Relaxed structures: amorphous Hf66Zr22Al12 oxide

A learned potential made each cell by melting and quenching, and DFT then relaxed it at 0 K.

A cell of the glass, with its volume free (Al4Hf22O64Zr7), relaxed in r2SCAN+rVV10:
97
Lattice="10.5782 0 0 0 10.5782 0 0 0 10.5782" pbc="T T T"
O 6.93 1.857 0.137
O 9.633 3.259 0.431
O 3.489 1.285 0.49
O 8.819 9.357 0.48
Hf 5.206 5.513 0.602
O 6.519 7.318 0.565
O 4.105 7.416 0.919
O 1.008 8.722 0.877
O 0.979 5.939 1.082
O 1.586 3.098 1.252
Zr 2.125 10.524 1.433
O 6.128 9.939 1.561
Hf 3.608 2.948 1.653
Zr 7.495 3.115 1.769
O 3.538 5.103 1.825
O 9.009 7.147 2.016
Hf 0.223 4.344 2.141
Zr 2.412 7.02 2.111
O 5.501 3.476 2.188
Hf 5.491 8.323 2.329
Hf 10.062 8.85 2.297
O 8.864 4.605 2.39
O 0.362 0.211 2.478
O 5.887 6.104 2.53
O 3.3 9.085 2.511
O 8.274 1.695 2.803
O 2.927 1.056 3.063
Hf 7.867 6.116 3.412
O 0.968 7.896 3.384
O 7.042 7.939 3.655
O 8.937 9.738 3.676
O 0.351 2.855 3.753
O 3.393 3.491 3.829
Hf 4.851 4.9 3.78
O 6.996 4.255 3.925
O 0.796 5.368 3.906
O 3.395 6.628 3.891
Hf 9.691 1.084 4.041
O 5.361 9.61 4.098
Hf 3.508 10.03 4.332
Zr 2.155 2.194 4.726
Hf 7.288 9.531 4.92
O 0.897 0.559 5.237
O 8.857 5.943 5.157
Hf 1.679 7 5.222
Hf 10.336 4.413 5.421
O 5.752 5.608 5.468
O 2.466 8.885 5.528
O 9.023 2.887 5.591
O 8.547 0.46 5.661
O 3.648 1.024 5.676
O 5.936 2.572 5.837
Zr 7.265 3.963 6.022
O 1.413 3.381 6.177
O 0.169 8.213 6.189
O 7.783 8.294 6.338
Al 1.056 9.798 6.45
Al 5.212 1.171 6.528
O 3.07 6.053 6.542
O 6.101 10.256 6.538
O 0.637 5.807 6.631
Hf 9.256 7.082 7.119
Hf 4.976 6.011 7.259
O 9.027 4.955 7.391
Hf 8.888 1.055 7.527
Hf 2.215 4.47 7.629
O 5.051 7.979 7.602
O 4.163 4.073 7.716
O 10.441 10.314 7.785
O 6.553 4.821 7.863
Al 6.626 9.004 7.853
O 2.294 9.971 7.868
O 7.489 2.588 8.078
O 4.89 1.474 8.258
O 9.937 2.523 8.534
O 2.225 2.448 8.584
O 7.687 7.567 8.572
O 7.818 10.351 8.564
Hf 5.655 3.275 8.934
O 10.26 7.623 8.975
Hf 3.203 0.795 9.079
Hf 8.643 4.057 9.179
O 1.111 4.648 9.281
O 2.105 7.339 9.342
Zr 0.947 9.22 9.34
O 4.641 6.108 9.351
O 5.634 9.52 9.447
Hf 4.097 8.073 9.484
Al 0.653 6.259 9.877
Hf 0.737 2.611 9.993
O 9.417 5.701 10.107
O 1.048 0.62 10.225
O 2.978 9.617 10.217
O 6.939 4.428 10.447
O 4.386 3.658 10.451
Zr 8.359 7.392 10.475
Hf 7.102 10.486 10.528

A cell of the glass, with its volume free (Al4Hf23O66Zr7), relaxed in r2SCAN+rVV10:
100
Lattice="10.6541 0 0 0 10.6541 0 0 0 10.6541" pbc="T T T"
O 6.3 1.661 0.24
O 8.93 9.584 0.166
O 3.974 10.303 0.263
O 5.629 4.34 0.455
O 3.256 7.392 0.475
O 0.326 6.922 0.632
O 5.667 6.972 0.573
Zr 10.526 0.503 0.676
O 6.361 9.753 0.783
O 2.817 4.17 0.856
O 0.143 4.011 0.987
O 8.21 4.431 1.17
O 8.419 7.147 1.281
O 1.463 9.948 1.28
Zr 4.256 5.654 1.449
Hf 7.753 2.538 1.544
Zr 1.748 7.879 1.7
Hf 5.019 0.605 1.761
O 8.679 0.665 1.888
Hf 9.862 5.565 1.96
Hf 7.823 9.141 2.077
O 3.217 1.573 2.164
Hf 1.762 3.14 2.222
O 0.541 1.413 2.601
O 6.039 2.29 2.577
O 2.805 6.473 2.769
O 4.165 9.898 3.048
O 5.25 5.407 3.102
O 0.261 6.894 3.172
O 9.558 9.366 3.15
Zr 2.206 0.056 3.269
O 6.609 10.605 3.282
O 0.34 4.324 3.426
O 6.731 8.022 3.405
O 8.511 2.596 3.475
O 1.766 8.798 3.496
O 2.872 4.058 3.635
O 8.64 5.405 3.691
Hf 9.574 0.735 3.86
Hf 1.736 5.697 4.282
Al 0.13 8.469 4.271
Hf 6.639 1.787 4.439
Al 4.563 4.679 4.542
Hf 5.436 9.342 4.607
Hf 7.552 6.749 4.758
O 0.475 10.423 4.765
O 5.038 2.99 4.904
O 2.826 0.964 4.969
Zr 9.551 3.988 4.991
O 10.393 2.172 5.324
O 9.386 7.774 5.282
O 8.224 0.583 5.365
O 1.214 7.475 5.507
O 5.513 0.488 5.642
O 6.101 5.502 5.571
O 3.33 5.47 5.691
O 3.935 8.735 5.738
O 7.71 3 5.797
O 6.733 8.308 5.917
O 0.497 4.958 5.966
Hf 1.245 1.021 6.295
Hf 4.116 1.838 6.38
O 8.6 5.619 6.369
O 2.338 2.908 6.555
Hf 10.387 6.742 6.726
Zr 6.965 4.414 7.038
O 1.116 9.642 7.05
Hf 2.609 8.293 7.114
Hf 8.55 1.549 7.184
O 5.263 3.186 7.407
Hf 2.435 4.731 7.423
O 2.911 0.736 7.68
O 10.417 1.03 7.71
O 1.643 6.588 7.797
O 9.044 3.434 7.871
Hf 6.722 8.459 7.881
Al 10.323 9.897 8.109
O 8.447 10.199 8.148
O 9.968 8.096 8.178
O 5.065 7.542 8.343
O 7.014 1.753 8.507
O 1.13 3.914 8.903
O 5.897 9.91 8.931
O 3.648 4.399 8.969
O 6.761 4.715 8.966
O 3.016 9.023 8.961
O 7.603 7.443 9.347
Hf 5.426 3.096 9.483
Hf 2.556 0.263 9.641
O 0.51 10.135 9.648
Hf 9.977 3.717 9.688
O 3.736 2.031 9.808
O 9.285 5.594 9.802
Hf 7.382 0.215 9.884
Al 2.488 3.341 9.973
Zr 9.549 7.687 10.122
Hf 4.667 8.491 10.153
O 9.048 1.951 10.443
O 1.328 1.865 10.586
Hf 7.146 5.771 10.644

A cell of the glass, with its volume free (Al4Hf22O66Zr8), relaxed in r2SCAN+rVV10:
100
Lattice="10.5854 0 0 0 10.5854 0 0 0 10.5854" pbc="T T T"
O 6.024 6.121 0.092
O 0.461 8.464 0.092
Hf 4.79 9.616 0.141
Hf 9.377 4.751 0.166
O 0.688 5.513 0.262
O 3.251 0.599 0.449
Hf 6.567 2.532 0.417
Hf 2.181 7.192 0.395
Al 9.748 1.572 0.847
O 6.624 8.573 0.753
O 8.034 1.125 1.039
Al 3.498 4.138 1.106
O 4.115 7.894 1.091
O 0.226 0.336 1.447
O 10.067 3.214 1.461
O 4.673 2.705 1.591
O 7.184 3.923 1.824
O 9.09 6.011 1.839
O 5.505 10.55 1.779
Hf 7.481 9.973 2.022
Hf 5.554 6.959 2.13
O 2.227 4.422 2.342
O 4.605 5.059 2.305
O 1.341 7.359 2.311
Al 10.134 7.433 2.332
O 9.147 8.895 2.271
O 2.283 9.813 2.331
Hf 3.771 0.753 2.536
O 2.053 1.693 3.03
Al 0.844 0.308 3.087
Hf 0.808 3.272 3.19
O 6.75 8.225 3.24
Hf 5.7 3.481 3.35
Zr 8.293 4.956 3.487
O 3.986 7.235 3.466
O 5.221 1.589 3.806
O 10.203 1.577 3.751
O 7.793 0.015 3.903
O 6.398 5.629 3.917
Hf 2.509 8.528 3.894
Zr 3.257 5.349 4.007
O 9.644 7.206 4.072
O 7.599 3.094 4.188
O 10.13 4.523 4.165
O 3.906 10.002 4.194
O 0.754 9.671 4.411
Hf 8.263 8.657 4.523
O 4.371 3.833 4.83
O 1.863 3.917 4.861
O 1.747 6.659 4.918
Zr 8.67 1.551 5.162
Zr 4.709 0.771 5.577
O 8.327 5.633 5.646
Hf 10.342 5.975 5.637
O 2.784 1.269 5.764
O 4.258 6.223 5.815
O 7.083 8.114 6.031
Hf 6.365 6.156 6.058
O 8.914 9.956 6.059
O 6.752 1.162 6.224
O 10.499 1.207 6.428
Hf 2.807 3.099 6.429
O 2.419 8.705 6.442
Hf 0.439 9.82 6.424
O 5.195 9.794 6.726
O 8.563 2.959 6.801
O 10.4 7.768 6.758
Hf 2.556 6.549 6.914
O 0.95 5.194 7.027
O 6.102 4.476 7.216
O 4.598 2.188 7.363
Hf 7.233 9.931 7.432
Zr 6.744 2.665 7.792
O 3.315 4.719 7.851
Hf 3.74 9.162 7.928
O 1.633 2.71 8.015
Zr 9.969 2.168 8.133
O 6.433 6.654 8.092
O 3.966 7.197 8.252
O 8.088 0.948 8.351
O 0.552 9.72 8.444
O 2.917 0.315 8.549
O 8.446 8.804 8.647
Hf 4.98 5.454 8.948
O 1.513 6.793 8.855
Hf 10.302 7.858 8.854
O 5.727 9.13 9.003
O 10.231 3.99 9.071
Zr 1.585 4.574 9.166
Hf 3.781 1.916 9.363
O 5.292 3.505 9.598
O 7.902 3.322 9.746
O 8.969 6.491 9.686
Zr 7.196 7.521 9.679
O 5.573 1.047 9.887
O 10.531 1.288 9.868
O 2.894 8.896 9.92
Hf 1.356 10.328 10.332
O 2.603 3.176 10.427
O 3.358 5.529 10.459

A cell of the glass, with its volume free (Al4Hf22O64Zr7), relaxed in r2SCAN+rVV10:
97
Lattice="10.6226 0 0 0 10.6226 0 0 0 10.6226" pbc="T T T"
O 5.256 8.226 0.248
O 3.091 9.902 0.157
Al 6.819 7.447 0.595
O 1.099 1.944 0.721
O 8.943 2.419 0.836
O 3.749 5.203 1.301
O 0.731 9.886 1.351
O 9.193 4.775 1.548
O 1.878 7.525 1.547
O 8.783 10.141 1.49
Hf 4.58 9.67 1.611
Hf 10.338 1.017 1.744
O 6.507 2.22 1.767
Zr 4.672 3.361 1.91
O 7.39 7.256 2.247
O 4.568 1.021 2.512
O 6.447 9.738 2.516
Hf 7.934 3.425 2.574
O 10.032 7.771 2.635
O 6.141 4.619 2.657
Hf 2.981 6.398 2.815
O 4.69 7.479 2.782
O 3 9.728 2.899
Hf 10.143 5.831 2.99
O 1.352 5.05 3.168
Hf 8.345 8.954 3.175
Hf 1.037 9.11 3.183
O 8.829 1.719 3.267
O 3.206 2.955 3.308
O 0.979 1.128 3.402
Hf 6.174 6.408 3.72
Hf 6.257 0.718 3.76
Hf 3.021 0.923 3.922
O 8.585 4.785 3.986
O 9.965 9.948 3.965
O 1.912 7.571 4.252
O 3.816 5.355 4.408
O 6.625 2.552 4.486
O 7.853 7.384 4.747
Hf 2.079 3.85 4.786
Zr 10.024 1.495 4.876
O 10.284 6.362 4.921
O 7.421 9.977 4.86
O 4.769 0.187 4.984
O 0.172 3.305 5.052
O 2.269 10.13 5.305
O 5.37 7.592 5.409
O 6.424 5.22 5.516
O 2.568 2.058 5.686
Hf 8.635 5.649 5.865
Hf 3.884 9.063 5.975
Hf 1.177 6.969 6.106
Hf 7.088 8.587 6.325
O 0.148 0.448 6.374
O 8.433 1.668 6.432
Zr 4.474 5.738 6.37
Hf 6.66 3.01 6.45
O 2.116 5.02 6.503
O 3.15 7.288 6.618
O 4.703 3.696 6.817
Hf 2 0.753 7.198
O 7.99 4.236 7.246
O 0.292 8.277 7.17
O 10.354 5.74 7.302
O 7.91 6.887 7.395
O 5.484 9.29 7.373
O 8.528 9.291 7.537
O 2.889 9.629 7.651
Zr 9.303 0.44 7.784
O 5.357 6.051 8.242
O 6.134 2.179 8.279
O 2.01 2.81 8.346
O 3.689 1.02 8.542
Hf 1.221 4.91 8.484
Hf 4.135 2.935 8.645
Hf 9.689 7.46 8.583
O 0.511 0.797 8.762
Hf 7.233 5.404 8.848
O 3.179 4.849 9.126
Zr 4.379 9.728 9.168
O 0.899 6.685 9.456
O 3.25 7.824 9.453
O 8.322 0.503 9.605
O 10.61 3.689 9.552
Al 0.958 2.205 9.676
O 8.994 5.781 9.671
O 10.293 9.035 9.769
O 7.566 3.686 9.86
Zr 4.281 6.263 10.108
O 7.911 8.169 10.071
Zr 6.843 1.794 10.34
O 5.58 0.166 10.527
O 4.84 2.991 10.534
Al 9.187 4.085 10.529
Hf 1.553 8.541 10.506
Al 8.762 9.623 10.463
O 6.271 5.899 10.607

A cell of the glass, with its volume free (Al4Hf22O64Zr7), relaxed in r2SCAN+rVV10:
97
Lattice="10.5037 0 0 0 10.5037 0 0 0 10.5037" pbc="T T T"
O 3.359 8.718 0.049
O 9.903 7.768 0.097
O 3.542 4.686 0.263
O 9.087 1.863 0.431
Hf 6.671 6.382 0.362
Hf 3.691 0.264 0.732
Hf 5.238 3.501 0.66
Hf 7.331 0.73 0.806
O 1.606 10.351 0.83
O 0.171 4.301 0.857
Hf 3.307 6.712 0.982
Zr 2.069 3.593 1.236
O 3.702 2.256 1.276
O 8.568 5.665 1.347
O 5.527 10.155 1.422
Hf 8.839 3.564 1.504
O 1.684 7.801 1.625
O 5.677 5.217 1.728
O 6.818 2.746 1.849
O 6.992 7.754 2.002
O 2.45 5.377 2.43
Al 5.623 8.791 2.536
O 4.477 7.405 2.595
Hf 1.483 9.439 2.744
O 3.279 0.05 2.801
O 7.897 0.534 2.756
Zr 8.762 7.137 2.929
O 10.002 8.772 2.885
O 1.265 3.185 3.058
O 0.427 0.591 3.425
O 8.784 3.188 3.466
Hf 5.543 5.761 3.66
Hf 6.76 2.105 3.909
O 7.52 5.672 3.928
O 5.464 3.813 4.086
O 5.58 9.535 4.118
Hf 9.222 10.231 4.174
Hf 1.806 4.919 4.302
O 9.993 6.172 4.327
O 2.567 8.722 4.37
O 8.203 8.359 4.607
Hf 3.832 0.027 4.756
Hf 0.99 2.045 4.78
O 3.76 5.561 4.86
O 2.734 3.229 5.034
O 5.038 1.616 5.059
O 7.51 0.431 5.19
Zr 8.843 4.415 5.163
O 0.279 3.929 5.339
O 5.66 7.194 5.3
O 7.376 3.024 5.56
Zr 3.464 7.487 5.614
O 2.138 0.601 5.671
O 9.861 1.153 5.668
O 0.134 9.208 5.733
O 1.544 6.483 5.857
Hf 4.457 3.526 6.004
Hf 6.544 9.221 5.995
Zr 9.786 7.463 6.062
O 4.382 9.298 6.378
O 8.047 5.877 6.601
Al 6.343 6.478 6.75
Zr 8.073 1.504 6.908
O 5.697 4.894 7.031
O 8.391 8.747 7.024
O 9.063 3.427 7.335
Hf 0.738 10.497 7.263
O 2.889 4.327 7.433
O 6.466 0.176 7.486
O 1.152 1.999 7.546
O 3.45 7.076 7.605
O 4.149 2.224 7.687
O 6.126 7.908 7.756
Hf 1.762 5.919 7.863
O 10.322 6.909 7.951
O 6.726 2.57 8.057
Hf 7.469 4.386 8.206
O 9.448 1.017 8.262
Al 2.553 2.787 8.254
O 2.2 9.363 8.254
Al 5.474 1.307 8.492
O 0.536 4.564 8.719
Zr 4.307 8.654 8.653
O 10.378 9.478 8.848
Hf 8.651 8.514 9.008
Hf 10.232 2.684 9.097
O 4.364 0.107 9.262
O 8.027 6.504 9.313
O 8.766 4.069 9.794
O 1.739 6.64 9.838
O 1.768 2.563 9.878
O 6.249 4.614 9.851
Hf 10.008 5.814 10.027
Hf 1.255 8.719 10.119
O 5.899 1.763 10.232
O 5.025 7.137 10.157
O 7.617 9.671 10.164
